Relaxed crystal structures

MoIr2 (Pmmn), relaxed in r2SCAN:
{"group": "Pmmn", "origin": 2, "cell": {"a": 4.361, "b": 8.316, "c": 4.818}, "sites": [["Ir", "2a", 0.25, 0.25, 0.0891], ["Mo", "4e", 0.25, 0.5817, 0.0921], ["Ir", "2b", 0.25, 0.75, 0.5837], ["Ir", "4e", 0.25, 0.0833, 0.5757]]}

WMoB4 (Pmmn), relaxed in r2SCAN:
{"group": "Pmmn", "origin": 2, "cell": {"a": 2.924, "b": 7.724, "c": 5.063}, "sites": [["Mo", "2a", 0.25, 0.25, 0.0825], ["W", "2b", 0.25, 0.75, 0.416], ["B", "4e", 0.25, 0.5406, 0.0835], ["B", "4e", 0.25, 0.0406, 0.4169]]}

CrFeB4 (Pmmn), relaxed in r2SCAN:
{"group": "Pmmn", "origin": 2, "cell": {"a": 2.782, "b": 6.951, "c": 4.83}, "sites": [["Cr", "2a", 0.25, 0.25, 0.0902], ["Fe", "2b", 0.25, 0.75, 0.4217], ["B", "4e", 0.25, 0.5497, 0.0826], ["B", "4e", 0.25, 0.0519, 0.4159]]}

VRuB4 (Pmmn), relaxed in r2SCAN:
{"group": "Pmmn", "origin": 2, "cell": {"a": 2.848, "b": 7.357, "c": 4.993}, "sites": [["V", "2a", 0.25, 0.25, 0.0888], ["Ru", "2b", 0.25, 0.75, 0.4194], ["B", "4e", 0.25, 0.5399, 0.0822], ["B", "4e", 0.25, 0.0495, 0.4099]]}

MoTcB4 (Pmmn), relaxed in r2SCAN:
{"group": "Pmmn", "origin": 2, "cell": {"a": 2.909, "b": 7.584, "c": 5.024}, "sites": [["Mo", "2a", 0.25, 0.25, 0.086], ["Tc", "2b", 0.25, 0.75, 0.4203], ["B", "4e", 0.25, 0.5425, 0.0836], ["B", "4e", 0.25, 0.0456, 0.4176]]}

TcRuB4 (Pmmn), relaxed in r2SCAN:
{"group": "Pmmn", "origin": 2, "cell": {"a": 2.9, "b": 7.341, "c": 5.009}, "sites": [["Ru", "2a", 0.25, 0.25, 0.0824], ["Tc", "2b", 0.25, 0.75, 0.4154], ["B", "4e", 0.25, 0.5501, 0.0855], ["B", "4e", 0.25, 0.0508, 0.4194]]}

ReMnB4 (Pmmn), relaxed in r2SCAN:
{"group": "Pmmn", "origin": 2, "cell": {"a": 2.874, "b": 7.269, "c": 4.89}, "sites": [["Re", "2a", 0.25, 0.25, 0.0871], ["Mn", "2b", 0.25, 0.75, 0.4214], ["B", "4e", 0.25, 0.5508, 0.0852], ["B", "4e", 0.25, 0.0446, 0.4209]]}

ReTcB4 (Pmma), relaxed in r2SCAN:
{"group": "Pmma", "cell": {"a": 7.446, "b": 2.896, "c": 5.019}, "sites": [["Re", "2e", 0.25, 0, 0.1668], ["Tc", "2f", 0.25, 0.5, 0.6664], ["B", "4i", 0.0482, 0, 0.8332], ["B", "4j", 0.0478, 0.5, 0.3335]]}

ReTcB4 (Pmm2), relaxed in r2SCAN:
{"group": "Pmm2", "cell": {"a": 4.602, "b": 2.891, "c": 4.099}, "sites": [["Re", "1a", 0, 0, 0.153], ["Tc", "1d", 0.5, 0.5, 0.8887], ["B", "2e", 0.1963, 0, 0.644], ["B", "2f", 0.3045, 0.5, 0.3967]]}
